Relaxed structures: CuZn with Bi on 1 of 10 Zn sites

The cell and atoms relaxed within their starting symmetry. The learned potential PET-MAD chose the sites of any additives.

The crystal (BiCu10Zn9), relaxed in r2SCAN:
{"group": "P-1", "cell": {"a": 6.599, "b": 6.726, "c": 6.753, "alpha": 91.13, "beta": 101.41, "gamma": 114.22}, "sites": [["Bi", "1f", 0.5, 0, 0.5], ["Cu", "2i", 0.2302, 0.9705, 0.7668], ["Cu", "2i", 0.2351, 0.2256, 0.3391], ["Cu", "2i", 0.2369, 0.797, 0.116], ["Cu", "2i", 0.239, 0.5703, 0.5629], ["Cu", "2i", 0.2437, 0.4001, 0.9536], ["Zn", "1a", 0, 0, 0], ["Zn", "2i", 0.0101, 0.1848, 0.6121], ["Zn", "2i", 0.0107, 0.4284, 0.2062], ["Zn", "2i", 0.4911, 0.2087, 0.0897], ["Zn", "2i", 0.4982, 0.3965, 0.7102]]}
